Relaxed point defects in PAl4Cu3S6 (R3)

Each is one defect in a periodic cell, named by the atoms that it adds and removes. Nearby atoms may have rearranged, and its site needn't be the most stable one. Unless it was free, the lattice is the bulk crystal's, which may come from another functional.

One interstitial P atom (Al16Cu12P5S24, charge +1), loosely relaxed in r2SCAN:
57
Lattice="-4.9654 -8.6003 0 4.9654 -8.6003 0 0 -5.7336 12.2471" pbc="T T T"
S 2.136 -11.014 0.006
S 0.753 -3.646 0.022
Al 1.424 -7.391 2.203
Al -2.17 -6.124 2.226
Al 0.055 -17.14 2.315
Cu -0.692 -13.481 2.253
Cu 2.217 -10.976 2.298
Cu -1.415 -9.799 2.283
Al 0.74 -3.571 2.281
S -1.449 -15.536 2.9
S 1.452 -13.046 2.954
S -2.111 -11.855 3.042
S 0.716 -9.373 3.043
P 0.003 -5.698 2.999
S 4.33 -10.547 3.089
S -2.799 -8.132 3.055
Cu -1.962 -15.694 5.088
Al 1.642 -12.914 5.167
Al -2.141 -12.009 5.287
Al 0.582 -9.376 5.289
Al 0.008 -5.688 5.341
Cu 4.276 -10.643 5.377
Cu -2.696 -8.175 5.465
S 0.101 -16.394 5.677
P 0.006 -11.509 6.05
S -3.42 -10.359 6.13
S 2.641 -9.119 6.136
S -2.874 -13.963 6.164
S 3.653 -12.672 6.174
S -0.65 -7.703 6.189
P 1.16 -14.852 6.347
Al 0.067 -11.446 8.42
Al -3.424 -10.285 8.406
Al 2.793 -9.003 8.414
Cu -2.722 -13.915 8.472
Cu 3.609 -12.635 8.493
Cu -0.646 -7.802 8.515
Al 0.872 -15.03 8.645
P 0.057 -17.191 9.111
S -0.618 -13.445 9.225
S -4.168 -12.26 9.2
S 2.141 -11.014 9.203
S -1.345 -9.86 9.19
S 1.48 -7.347 9.205
S 2.984 -14.689 9.306
Al 0.775 -20.8 11.466
Al 0.054 -17.19 11.468
Al -3.455 -16.007 11.473
Al 2.839 -14.728 11.547
Cu -0.712 -13.553 11.519
Cu 2.186 -11.036 11.512
Cu -1.386 -9.781 11.499
S -0.635 -19.201 12.216
S -1.366 -15.612 12.241
P -4.892 -14.314 12.225
S 1.423 -13.085 12.208
S -2.086 -11.844 12.223

One interstitial P atom (Al16Cu12P5S24, charge +3), relaxed in r2SCAN:
57
Lattice="-4.9654 -8.6003 0 4.9654 -8.6003 0 0 -5.7336 12.2471" pbc="T T T"
S -0.691 -13.468 0.028
S 2.088 -11.057 0.024
S -1.399 -9.856 0.018
S 0.717 -3.687 0
Al 0.005 -17.196 2.319
Cu -0.708 -13.551 2.323
Cu 2.163 -11.047 2.321
Cu -1.434 -9.805 2.312
Al 1.474 -7.427 2.255
Al -2.211 -6.158 2.257
Al 0.73 -3.601 2.263
P 0.002 -5.733 2.934
S 1.423 -13.098 3.042
S -2.127 -11.868 3.032
S -1.414 -15.602 3.054
S 4.292 -10.617 3.067
S 0.715 -9.399 3.056
S -2.865 -8.162 3.073
Al 0.024 -5.708 5.226
Cu -1.413 -15.568 5.335
Al 1.411 -13.161 5.281
Al -2.167 -11.835 5.27
Cu 4.282 -10.68 5.347
Al 0.774 -9.387 5.295
Cu -2.82 -8.183 5.366
S -2.812 -13.902 6.046
S 0.713 -15.137 6.12
S 3.547 -12.71 6.066
P 0.006 -11.465 6.062
S -3.533 -10.231 6.111
S 2.853 -9.019 6.108
S -0.683 -7.753 6.07
P -0.011 -5.754 7.891
Al 2.826 -9.139 8.349
Al 0.587 -15.098 8.361
Cu -2.827 -13.914 8.425
Cu 3.519 -12.686 8.449
Al -0.002 -11.462 8.394
Al -3.455 -10.194 8.356
Cu -0.724 -7.814 8.466
P -0.008 -17.216 9.15
S -0.73 -13.463 9.198
S 2.082 -11.089 9.217
S -1.379 -9.854 9.21
S 2.678 -14.754 9.253
S -4.232 -12.161 9.268
S 1.51 -7.468 9.252
Al -0.003 -17.193 11.52
Cu -0.733 -13.548 11.515
Cu 2.17 -11.068 11.535
Cu -1.431 -9.801 11.522
Al 0.718 -20.803 11.589
Al -3.487 -16.032 11.574
Al 2.737 -14.768 11.575
S 1.395 -13.099 12.241
S -2.129 -11.862 12.24
P -0.009 -5.744 12.198

One interstitial P atom (Al16Cu12P5S24, charge -1), loosely relaxed in r2SCAN:
57
Lattice="-4.9654 -8.6003 0 4.9654 -8.6003 0 0 -5.7336 12.2471" pbc="T T T"
S -0.634 -13.451 0.036
S 2.104 -11.016 0.02
S -1.346 -9.838 0.05
S 1.434 -7.319 0.04
S 0.786 -3.634 0.036
S -2.114 -6.118 0.056
Al -0.096 -17.19 2.23
Cu -0.665 -13.524 2.35
Cu 2.228 -11.083 2.325
Al 1.465 -7.391 2.308
Al -2.149 -6.162 2.335
Al 0.81 -3.594 2.298
Cu -1.32 -9.751 2.351
S -2.984 -8.193 2.882
P 0.059 -5.673 3.05
S -1.408 -15.57 3.068
S 1.464 -13.113 3.106
S -2.055 -11.81 3.065
S 4.342 -10.622 3.061
S 0.862 -9.411 3.086
S -1.229 -7.875 5.122
Cu 1.538 -16.857 5.209
Al -2.079 -11.818 5.332
Cu -1.454 -15.533 5.387
Al 1.523 -13.096 5.374
Cu 4.337 -10.748 5.354
Al 0.783 -9.193 5.416
Al 0.077 -5.795 5.45
S -2.763 -13.784 6.121
P 0.091 -11.375 6.076
S 3.003 -9.052 6.086
S 0.659 -15.025 6.182
S 3.605 -12.761 6.156
S -3.517 -10.294 6.182
P -0.019 -7.587 6.859
Al 2.793 -8.991 8.342
Al 0.71 -15.058 8.437
Cu -2.76 -13.873 8.43
Al 0.031 -11.423 8.418
Al -3.486 -10.294 8.431
Cu 3.539 -12.633 8.451
Cu -0.816 -7.838 8.879
P 0.023 -17.197 9.141
S -0.644 -13.43 9.229
S -4.243 -12.262 9.24
S 2.108 -10.976 9.203
S 2.782 -14.661 9.255
S -1.432 -9.952 9.318
S 1.546 -7.326 9.293
Al 0.752 -20.799 11.505
Al 0.022 -17.173 11.487
Al -3.433 -15.981 11.528
Al 2.729 -14.725 11.487
Cu -0.689 -13.509 11.532
Cu 2.21 -11.029 11.508
Cu -1.379 -9.783 11.614
P 4.942 -14.329 12.152

One interstitial P atom (Al16Cu12P5S24, charge -3), loosely relaxed in r2SCAN:
57
Lattice="-4.9654 -8.6003 0 4.9654 -8.6003 0 0 -5.7336 12.2471" pbc="T T T"
S 2.039 -11.016 0.016
S -1.349 -9.853 0.049
S 1.436 -7.364 0.01
S -0.635 -13.466 0.053
S -2.111 -6.262 0.274
Al -0.082 -17.281 2.232
Al 0.908 -3.574 2.207
Cu -0.572 -13.583 2.348
Cu 2.192 -11.168 2.326
Cu -1.312 -9.894 2.343
Al 1.541 -7.419 2.277
Al -2.016 -6.377 2.687
P 0.23 -5.628 2.904
S 4.344 -10.715 3.02
S -2.99 -8.446 2.969
S -1.356 -15.632 3.064
S 1.555 -13.244 3.106
S -2.003 -11.93 3.122
S 0.805 -9.417 3.061
S -1.562 -6.931 5.064
Cu 4.682 -10.654 5.294
Al 1.005 -9.751 5.319
Cu -3.289 -8.477 5.297
Al 0.06 -5.462 5.266
Cu -1.571 -15.609 5.363
Al 1.855 -13.645 5.368
Al -1.923 -12.078 5.406
P 0.315 -11.923 5.942
S 3.118 -9.174 5.968
S 0.524 -15.305 6.234
S -2.881 -13.982 6.216
S 3.703 -12.536 6.227
S -3.238 -10.439 6.295
P 0.014 -8.829 7.068
Al -0.001 -11.006 8.143
Al 2.219 -8.959 8.09
Al 0.525 -15.051 8.474
Cu 3.517 -12.584 8.526
Cu -2.776 -13.792 8.555
Al -3.541 -10.199 8.558
Cu -0.867 -7.752 8.824
P -0.216 -17.197 9.089
S 2.69 -14.654 9.169
S -0.656 -13.258 9.159
S 2.045 -10.949 9.211
S -4.281 -12.21 9.326
S 1.405 -7.171 9.348
S -1.566 -9.916 9.569
Al -0.034 -17.199 11.404
Al 2.722 -14.763 11.408
Cu -0.719 -13.507 11.436
Al -3.442 -15.938 11.526
Cu 2.205 -11.049 11.489
Al 0.803 -20.805 11.588
Cu -1.467 -9.93 11.832
P 4.904 -14.331 12.173
S 0.78 -9.345 12.231

One interstitial P atom (Al16Cu12P5S24, charge +2, atomic moments summing to 0.6 μB), relaxed in r2SCAN:
57
Lattice="-4.9654 -8.6003 0 4.9654 -8.6003 0 0 -5.7336 12.2471" pbc="T T T"
S -0.686 -13.464 0.022
S 2.088 -11.047 0.012
S -1.398 -9.864 0.014
S 1.393 -7.359 0.016
S -2.116 -6.124 0.012
S 0.719 -3.691 0.028
Al 0.001 -17.194 2.271
Cu -0.716 -13.556 2.317
Cu 2.168 -11.059 2.316
Cu -1.43 -9.807 2.316
Al 1.455 -7.411 2.285
Al -2.191 -6.156 2.282
Al 0.723 -3.628 2.297
S -1.411 -15.611 3.035
S 1.416 -13.105 3.033
S -2.129 -11.87 3.032
S 4.296 -10.607 3.039
S 0.722 -9.407 3.041
S -2.88 -8.167 3.039
P -0.004 -5.739 3.05
Cu -1.394 -15.569 5.315
Al 1.419 -13.16 5.276
Al -2.175 -11.857 5.276
Cu 4.259 -10.636 5.317
Al 0.755 -9.398 5.284
Cu -2.839 -8.219 5.324
Al 0.002 -5.728 5.406
S 0.726 -15.147 6.104
S -2.777 -13.905 6.065
S 3.505 -12.654 6.058
P -0.001 -11.476 6.057
S -3.547 -10.253 6.103
S 2.834 -9.003 6.098
S -0.713 -7.835 6.056
P -0.01 -5.744 8.019
Al 0.574 -15.09 8.343
Al -3.429 -10.168 8.344
Al 2.839 -9.154 8.338
Cu -2.811 -13.886 8.423
Cu 3.514 -12.652 8.41
Al 0.004 -11.462 8.387
Cu -0.72 -7.835 8.411
P 0 -17.211 9.135
S 2.648 -14.75 9.238
S -0.724 -13.454 9.206
S 2.08 -11.091 9.225
S -1.36 -9.852 9.217
S 1.551 -7.501 9.25
S -4.21 -12.098 9.271
Al 0 -17.192 11.502
Al 2.727 -14.756 11.545
Cu -0.729 -13.549 11.527
Cu 2.165 -11.066 11.545
Cu -1.426 -9.8 11.531
Al 0.735 -20.786 11.57
Al -3.482 -16.048 11.55
P -0.006 -5.74 12.149

One interstitial P atom (Al16Cu12P5S24, charge -2, atomic moments summing to 0.6 μB), loosely relaxed in r2SCAN:
57
Lattice="-4.9654 -8.6003 0 4.9654 -8.6003 0 0 -5.7336 12.2471" pbc="T T T"
S 2.033 -11.023 0.012
S -1.394 -9.865 0.009
S 1.428 -7.37 0.006
S -0.63 -13.474 0.07
S -2.126 -6.253 0.298
Al -0.049 -17.264 2.209
Al 0.9 -3.558 2.188
Cu 2.182 -11.153 2.325
Cu -1.344 -9.867 2.311
Al 1.541 -7.399 2.27
Cu -0.568 -13.564 2.367
Al -2.028 -6.338 2.705
P 0.218 -5.611 2.901
S -1.348 -15.626 3.034
S 4.344 -10.686 3
S 0.788 -9.4 3.037
S -2.972 -8.402 3.003
S -2.008 -11.907 3.105
S 1.547 -13.207 3.157
S -1.551 -6.87 5.175
Al 0.052 -5.378 5.246
Cu -0.26 -19.167 5.257
Cu -1.586 -15.553 5.317
Al 1.064 -9.703 5.263
Cu -3.334 -8.406 5.307
Al 1.882 -13.586 5.411
Al -1.946 -12.036 5.382
P 0.278 -11.837 5.992
S 3.124 -9.104 5.974
S 0.491 -15.227 6.22
S -2.889 -13.942 6.199
S 3.712 -12.435 6.218
S -3.225 -10.385 6.288
P -0.007 -8.975 7.084
Al 2.33 -9.078 8.135
Al 0.017 -11.179 8.293
Al 0.533 -15.09 8.463
Cu -2.782 -13.826 8.526
Cu 3.546 -12.66 8.501
Al -3.539 -10.248 8.55
Cu -0.858 -7.817 8.794
P -0.204 -17.235 9.089
S 2.697 -14.71 9.161
S -0.67 -13.322 9.201
S 1.387 -7.248 9.229
S -4.269 -12.251 9.323
S 2.086 -11.036 9.251
S -1.561 -9.98 9.579
Al -0.044 -17.214 11.415
Al -3.473 -15.976 11.45
Al 2.718 -14.766 11.418
Cu -0.731 -13.506 11.493
Cu 2.216 -11.06 11.53
Al 0.802 -20.809 11.588
Cu -1.484 -9.934 11.839
P 4.919 -14.347 12.14
S 0.767 -9.364 12.208

One interstitial Al atom (Al17Cu12P4S24, charge +3), loosely relaxed in r2SCAN:
57
Lattice="-4.9654 -8.6003 0 4.9654 -8.6003 0 0 -5.7336 12.2471" pbc="T T T"
S -0.667 -13.484 0.012
S 2.103 -11.053 0.02
S -1.394 -9.876 0.015
Al 1.509 -7.462 2.214
Al -2.235 -6.183 2.214
Al 0.745 -3.582 2.224
Cu -0.675 -13.573 2.317
Cu 2.167 -11.037 2.326
Cu -1.442 -9.838 2.32
Al 0.014 -17.202 2.351
P 0.011 -5.749 2.79
S 1.451 -13.104 3.049
S -2.123 -11.908 3.049
S -1.414 -15.604 3.078
S 4.3 -10.633 3.082
S 0.707 -9.394 3.073
S -2.849 -8.173 3.088
Al 0.018 -5.73 5.037
Al 1.436 -13.179 5.291
Al -2.187 -11.859 5.291
Al 0.775 -9.378 5.318
Cu -1.457 -15.572 5.374
Cu 4.305 -10.744 5.374
Cu -2.785 -8.151 5.388
S 0.7 -15.142 6.115
S -2.946 -13.925 6.122
S 3.62 -12.826 6.121
P 0.008 -11.481 6.058
S -3.519 -10.221 6.103
S 2.869 -9.047 6.099
S -0.622 -7.654 6.144
Al 0.012 -5.764 7.784
Al -3.499 -10.27 8.344
Al 2.815 -9.063 8.339
Al 0.701 -15.126 8.356
Al 0.016 -11.48 8.393
Cu -2.667 -13.936 8.469
Cu 3.475 -12.59 8.471
Cu -0.757 -7.945 8.541
P 0.008 -17.225 9.143
S 2.849 -14.75 9.184
S -0.6 -13.494 9.221
S -4.243 -12.301 9.191
S 2.07 -11.001 9.221
S -1.436 -9.958 9.219
S 1.431 -7.379 9.182
Al 0.711 -20.833 11.54
Al 0.013 -17.202 11.514
Al -3.477 -16.012 11.535
Al 2.783 -14.787 11.532
Cu -0.714 -13.567 11.534
Cu 2.185 -11.072 11.538
Cu -1.426 -9.808 11.531
S 1.437 -13.125 12.202
S -2.139 -11.886 12.201
S 0.732 -9.403 12.21
P 0.007 -5.753 12.224

One interstitial Al atom (Al17Cu12P4S24, charge +2, atomic moments summing to 0.6 μB), loosely relaxed in r2SCAN:
57
Lattice="-4.9654 -8.6003 0 4.9654 -8.6003 0 0 -5.7336 12.2471" pbc="T T T"
S -0.666 -13.479 0.003
S 2.098 -11.056 0.006
S -1.392 -9.883 0.001
S 0.725 -3.679 0.004
Al 0.016 -17.206 2.317
Cu -0.701 -13.565 2.307
Cu 2.179 -11.062 2.314
Cu -1.421 -9.814 2.307
Al 1.489 -7.435 2.257
Al -2.202 -6.18 2.258
Al 0.735 -3.614 2.27
S -1.4 -15.612 3.047
S 1.433 -13.115 3.025
S -2.119 -11.88 3.02
S 0.73 -9.409 3.044
P 0.009 -5.75 2.957
S 4.302 -10.624 3.063
S -2.858 -8.181 3.067
Cu -1.387 -15.564 5.333
Al 1.44 -13.168 5.271
Al -2.168 -11.872 5.265
Al 0.76 -9.39 5.291
Al 0.019 -5.727 5.261
Cu 4.259 -10.683 5.353
Cu -2.795 -8.221 5.363
P 0.009 -11.484 6.045
S 0.747 -15.153 6.102
S -2.817 -13.909 6.063
S 3.538 -12.731 6.088
S -3.538 -10.264 6.093
S 2.846 -9.006 6.089
S -0.659 -7.78 6.094
Al 0 -5.762 7.977
Al 0.708 -15.12 8.342
Al -3.5 -10.278 8.333
Al 2.8 -9.053 8.329
Cu -2.623 -13.885 8.378
Cu 3.431 -12.536 8.42
Al 0.01 -11.48 8.38
Cu -0.769 -8.016 8.425
P 0.006 -17.224 9.117
S 2.825 -14.756 9.213
S -0.586 -13.494 9.222
S -4.247 -12.273 9.226
S 2.046 -10.977 9.234
S -1.446 -9.976 9.233
S 1.446 -7.387 9.214
Al 0.729 -20.822 11.547
Al 0.013 -17.204 11.485
Al -3.481 -16.031 11.536
Al 2.767 -14.778 11.535
Cu -0.703 -13.57 11.537
Cu 2.177 -11.066 11.548
Cu -1.423 -9.822 11.548
S 1.431 -13.113 12.238
S -2.122 -11.893 12.238
P 0.006 -5.751 12.199

S in place of one Cu atom (Al16Cu11P4S25, charge +1), relaxed in r2SCAN:
56
Lattice="-4.9654 -8.6003 0 4.9654 -8.6003 0 0 -5.7336 12.2471" pbc="T T T"
S -0.683 -13.454 0.03
S 2.059 -11.005 0.018
S -1.432 -9.854 0.007
S 1.391 -7.33 0.037
S -2.157 -6.129 0.003
S 0.698 -3.649 0.014
Al -0.023 -17.185 2.3
Cu -0.718 -13.555 2.331
Cu 2.179 -11.08 2.313
Cu -1.432 -9.814 2.314
Al 1.466 -7.41 2.288
Al -2.221 -6.154 2.27
Al 0.715 -3.602 2.285
S 0.732 -9.418 3.025
P -0.021 -5.73 3.012
S -1.421 -15.598 3.088
S 1.414 -13.112 3.071
S -2.142 -11.871 3.056
S 4.292 -10.606 3.081
S -2.887 -8.169 3.059
Al 1.462 -13.172 5.331
Al -2.202 -11.9 5.315
Al 0.798 -9.433 5.271
Cu -2.88 -8.184 5.348
Al 0.005 -5.623 5.346
Cu -1.426 -15.536 5.385
Cu 4.261 -10.704 5.378
S -0.689 -7.788 5.915
S -2.881 -13.897 6.143
P -0.005 -11.492 6.062
S -3.536 -10.248 6.127
S 2.848 -9.003 6.114
S 0.709 -15.128 6.168
S 3.531 -12.728 6.174
S -0.272 -8.355 8.062
Al 0.721 -15.059 8.449
Cu -2.8 -13.827 8.443
Al 0.04 -11.503 8.408
Al -3.568 -10.289 8.383
Al 2.795 -9.055 8.375
Cu 3.491 -12.643 8.486
P 0.003 -17.198 9.131
S 2.749 -14.651 9.246
S -0.695 -13.468 9.226
S -4.284 -12.248 9.216
S 2.072 -10.995 9.242
S 1.613 -7.287 9.221
S -1.461 -10.013 9.286
Al 0.692 -20.797 11.49
Al -0.019 -17.184 11.485
Al -3.529 -15.99 11.52
Al 2.703 -14.715 11.462
Cu -0.717 -13.539 11.537
Cu 2.158 -11.033 11.548
Cu -1.479 -9.794 11.564
P 4.921 -14.317 12.197

S in place of one Al atom (Al15Cu12P4S25, charge +1), loosely relaxed in r2SCAN:
56
Lattice="-4.9654 -8.6003 0 4.9654 -8.6003 0 0 -5.7336 12.2471" pbc="T T T"
S 2.102 -11.004 0.016
S -1.437 -9.847 0.04
S -2.152 -6.078 0.004
S 0.72 -3.653 0.015
Al -0.008 -17.193 2.305
Cu -0.714 -13.55 2.294
Cu 2.18 -11.057 2.327
Cu -1.432 -9.825 2.343
Al 1.439 -7.432 2.261
Al -2.21 -6.14 2.268
Al 0.718 -3.616 2.288
S -1.44 -15.603 3.014
S 1.416 -13.098 3.039
S -2.863 -8.176 3.024
P -0.013 -5.744 3.007
S -2.14 -11.89 3.066
S 4.3 -10.61 3.082
S 0.721 -9.423 3.068
Cu -1.44 -15.565 5.312
Al 1.457 -13.268 5.301
Al -2.197 -11.952 5.329
Al 0.737 -9.434 5.334
Cu -2.723 -8.26 5.289
Cu 4.243 -10.759 5.392
Al -0.004 -5.776 5.359
S 0.721 -15.327 5.863
S -2.88 -13.948 6.146
S 3.529 -12.812 6.139
P 0.006 -11.572 6.085
S -3.537 -10.283 6.096
S 2.834 -9.046 6.101
S -0.635 -7.818 6.134
Al -3.438 -10.196 8.34
Al 2.713 -9.022 8.348
S 0.467 -15.054 8.44
Al 0.008 -11.508 8.43
Cu -2.874 -13.809 8.455
Cu 3.529 -12.735 8.479
Cu -0.658 -7.823 8.463
P -0.029 -17.1 9.125
S 3.051 -14.764 9.246
S -4.281 -12.126 9.196
S 2.099 -11.039 9.191
S -1.373 -9.892 9.201
S 1.452 -7.34 9.191
S -0.858 -13.465 9.372
Al 0.712 -20.762 11.479
Al 0.014 -17.122 11.533
Al -3.517 -16.005 11.473
Al 2.803 -14.74 11.463
Cu 2.151 -11.046 11.507
Cu -1.428 -9.764 11.506
Cu -0.753 -13.503 11.616
S -0.684 -19.15 12.23
P -4.944 -14.297 12.205
S 1.42 -13.102 12.237

P in place of one S atom (Al16Cu12P5S23, charge -1), loosely relaxed in r2SCAN:
56
Lattice="-4.9654 -8.6003 0 4.9654 -8.6003 0 0 -5.7336 12.2471" pbc="T T T"
S -0.67 -13.484 0.014
S 2.084 -11.026 0.011
S -1.415 -9.892 0.004
S 1.413 -7.379 0.002
S -2.142 -6.137 0
S 0.719 -3.662 0.02
Al 0.011 -17.179 2.298
Cu -0.695 -13.573 2.33
Cu 2.178 -11.042 2.32
Cu -1.427 -9.834 2.316
Al 1.459 -7.422 2.269
Al -2.225 -6.152 2.272
Al 0.722 -3.62 2.292
S 1.432 -13.082 3.048
S -2.86 -8.179 3.047
P -0.017 -5.743 3.006
S -1.431 -15.619 3.06
S -2.137 -11.892 3.066
S 4.31 -10.598 3.066
S 0.719 -9.398 3.078
Al -2.198 -11.93 5.344
Cu -1.408 -15.535 5.39
Al 1.443 -13.214 5.352
Cu 4.272 -10.668 5.382
Al 0.712 -9.351 5.355
Cu -2.823 -8.176 5.395
Al -0.026 -5.713 5.371
P 0.698 -15.207 6.078
S -2.903 -13.921 6.134
S 3.551 -12.71 6.119
P -0.007 -11.474 6.053
S -3.52 -10.266 6.12
S 2.815 -9.018 6.115
S -0.664 -7.743 6.128
Al 0.718 -15.076 8.33
Cu -2.791 -13.923 8.445
Cu 3.531 -12.681 8.434
Al -0.009 -11.473 8.404
Al -3.503 -10.281 8.383
Al 2.77 -9.035 8.378
Cu -0.721 -7.817 8.439
P -0.006 -17.212 9.135
S 2.826 -14.737 9.196
S -0.671 -13.471 9.217
S -4.244 -12.264 9.2
S 2.078 -11.034 9.194
S -1.416 -9.878 9.192
S 1.423 -7.384 9.185
Al -3.499 -16.022 11.448
Al 2.757 -14.76 11.442
Al 0.722 -20.818 11.463
Al 0.002 -17.207 11.468
Cu -0.725 -13.559 11.512
Cu 2.162 -11.057 11.504
Cu -1.436 -9.805 11.502
P -0.007 -5.742 12.189

P in place of one Cu atom (Al16Cu11P5S24, charge +2), loosely relaxed in r2SCAN:
56
Lattice="-4.9654 -8.6003 0 4.9654 -8.6003 0 0 -5.7336 12.2471" pbc="T T T"
S -0.688 -13.467 0.026
S 2.069 -11.024 0.013
S 0.695 -3.68 0.018
S 1.353 -7.326 0.072
Al 0.004 -17.193 2.308
Cu -0.711 -13.563 2.329
Cu 2.175 -11.064 2.322
Cu -1.456 -9.819 2.297
Al 1.467 -7.41 2.32
Al -2.212 -6.143 2.257
Al 0.718 -3.619 2.298
S -2.134 -11.881 3.047
S 0.708 -9.42 3.039
P -0.021 -5.741 3.021
S -1.406 -15.609 3.08
S 1.419 -13.107 3.062
S 4.299 -10.613 3.072
S -2.863 -8.156 3.071
Al 1.491 -13.211 5.314
Al -2.183 -11.928 5.3
Al 0.851 -9.498 5.265
Al 0.032 -5.675 5.338
Cu -1.389 -15.571 5.372
Cu 4.298 -10.76 5.365
Cu -2.77 -8.199 5.382
P 0.023 -11.532 6.048
S -2.854 -13.938 6.119
S -3.508 -10.26 6.101
S 2.895 -9.05 6.09
S -0.588 -7.85 6.072
S 0.743 -15.167 6.166
S 3.558 -12.777 6.17
Al -3.543 -10.262 8.341
Al 2.856 -9.161 8.328
Al 0.6 -15.027 8.424
Cu -2.895 -13.95 8.402
Al 0.07 -11.52 8.373
P -0.628 -7.778 8.366
Cu 3.551 -12.613 8.46
P 0.005 -17.192 9.14
S -1.337 -9.812 9.145
S -0.799 -13.421 9.208
S -4.234 -12.229 9.204
S 1.485 -7.459 9.15
S 2.583 -14.495 9.328
S 2.077 -11.034 9.252
Al 0.704 -20.791 11.485
Al -0.022 -17.194 11.507
Al -3.537 -16.029 11.546
Cu -0.747 -13.514 11.523
Cu -1.445 -9.763 11.457
Al 2.68 -14.703 11.562
Cu 2.156 -11.058 11.566
S -1.44 -15.582 12.223
P 4.934 -14.325 12.183
S -2.151 -11.822 12.226

P in place of one Cu atom (Al16Cu11P5S24, charge +1, atomic moments summing to 0.6 μB), loosely relaxed in r2SCAN:
56
Lattice="-4.9654 -8.6003 0 4.9654 -8.6003 0 0 -5.7336 12.2471" pbc="T T T"
S -0.686 -13.458 0.03
S 2.046 -11.008 0.02
S -1.436 -9.858 0.007
S 1.398 -7.35 0.02
S -2.154 -6.138 0.016
S 0.705 -3.663 0.007
Al -0.022 -17.177 2.306
Cu -0.722 -13.543 2.334
Cu 2.16 -11.059 2.32
Cu -1.448 -9.797 2.317
Al 1.462 -7.41 2.279
Al -2.226 -6.146 2.281
Al 0.715 -3.589 2.279
S 0.713 -9.403 3.043
P -0.015 -5.715 2.991
S -1.426 -15.59 3.078
S 1.41 -13.097 3.076
S -2.145 -11.858 3.058
S 4.283 -10.598 3.073
S -2.893 -8.157 3.076
Al 1.462 -13.148 5.333
Al -2.201 -11.875 5.316
Al 0.778 -9.378 5.296
Al 0.009 -5.61 5.329
Cu -1.433 -15.519 5.375
Cu 4.269 -10.691 5.369
Cu -2.86 -8.162 5.371
S -0.686 -7.718 5.995
S -2.879 -13.876 6.134
P -0.007 -11.459 6.058
S -3.536 -10.225 6.132
S 2.858 -8.988 6.093
S 0.705 -15.112 6.15
S 3.535 -12.711 6.166
P -0.078 -8.484 8.1
Al 2.74 -9.075 8.349
Al 0.729 -15.078 8.422
Cu -2.788 -13.813 8.433
Al 0.023 -11.499 8.41
Al -3.582 -10.284 8.389
Cu 3.489 -12.738 8.487
P -0.038 -17.196 9.122
S 2.81 -14.777 9.207
S -0.675 -13.484 9.221
S -4.287 -12.254 9.221
S 2.083 -11.045 9.227
S 1.526 -7.278 9.215
S -1.477 -9.996 9.306
Al 0.699 -20.797 11.495
Al -0.029 -17.188 11.478
Al -3.535 -15.993 11.546
Al 2.716 -14.741 11.45
Cu -0.724 -13.543 11.53
Cu 2.166 -11.054 11.528
Cu -1.479 -9.793 11.594
P 4.919 -14.318 12.199

P in place of one Al atom (Al15Cu12P5S24, charge +1, atomic moments summing to 0.7 μB), loosely relaxed in r2SCAN:
56
Lattice="-4.9654 -8.6003 0 4.9654 -8.6003 0 0 -5.7336 12.2471" pbc="T T T"
S -0.678 -13.476 0.014
S 2.084 -11.048 0.014
S -1.404 -9.882 0.008
P 4.945 -8.616 0
S -2.129 -6.149 0.001
S 0.708 -3.675 0.013
Al 1.408 -7.425 2.246
P -0.004 -17.174 2.294
Cu -0.72 -13.576 2.32
Cu 2.17 -11.069 2.326
Cu -1.387 -9.83 2.316
Al -2.188 -6.144 2.258
Al 0.753 -3.618 2.263
S 4.286 -10.583 3.04
P -0.009 -5.715 3.015
S -1.448 -15.604 3.05
S 1.418 -13.119 3.067
S -2.125 -11.883 3.067
S 0.741 -9.406 3.086
S -2.774 -8.196 3.063
Al 1.472 -13.148 5.342
Al -2.197 -11.904 5.341
Cu 4.248 -10.669 5.342
Cu -1.418 -15.537 5.351
Al 0.716 -9.344 5.361
Cu -2.793 -8.202 5.351
Al 0.003 -5.717 5.373
S 0.738 -15.134 6.131
S -2.866 -13.914 6.131
S 3.559 -12.717 6.124
P -0.002 -11.472 6.067
S -3.545 -10.256 6.121
S 2.822 -8.991 6.122
S -0.676 -7.734 6.136
Al 0.734 -15.088 8.41
Cu -2.795 -13.926 8.446
Cu 3.53 -12.668 8.441
Al 0.002 -11.461 8.421
Al -3.507 -10.304 8.399
Al 2.751 -9.016 8.398
Cu -0.718 -7.833 8.448
P -0.006 -17.213 9.122
S 2.842 -14.735 9.2
S -0.662 -13.483 9.186
S -4.25 -12.286 9.221
S 2.086 -11.024 9.194
S -1.423 -9.884 9.189
S 1.407 -7.362 9.21
Al 0.733 -20.788 11.484
Al 0.002 -17.201 11.467
Al -3.477 -16.05 11.472
Al 2.712 -14.773 11.461
Cu -0.718 -13.566 11.489
Cu 2.162 -11.051 11.497
Cu -1.443 -9.819 11.493
S 1.408 -13.098 12.242
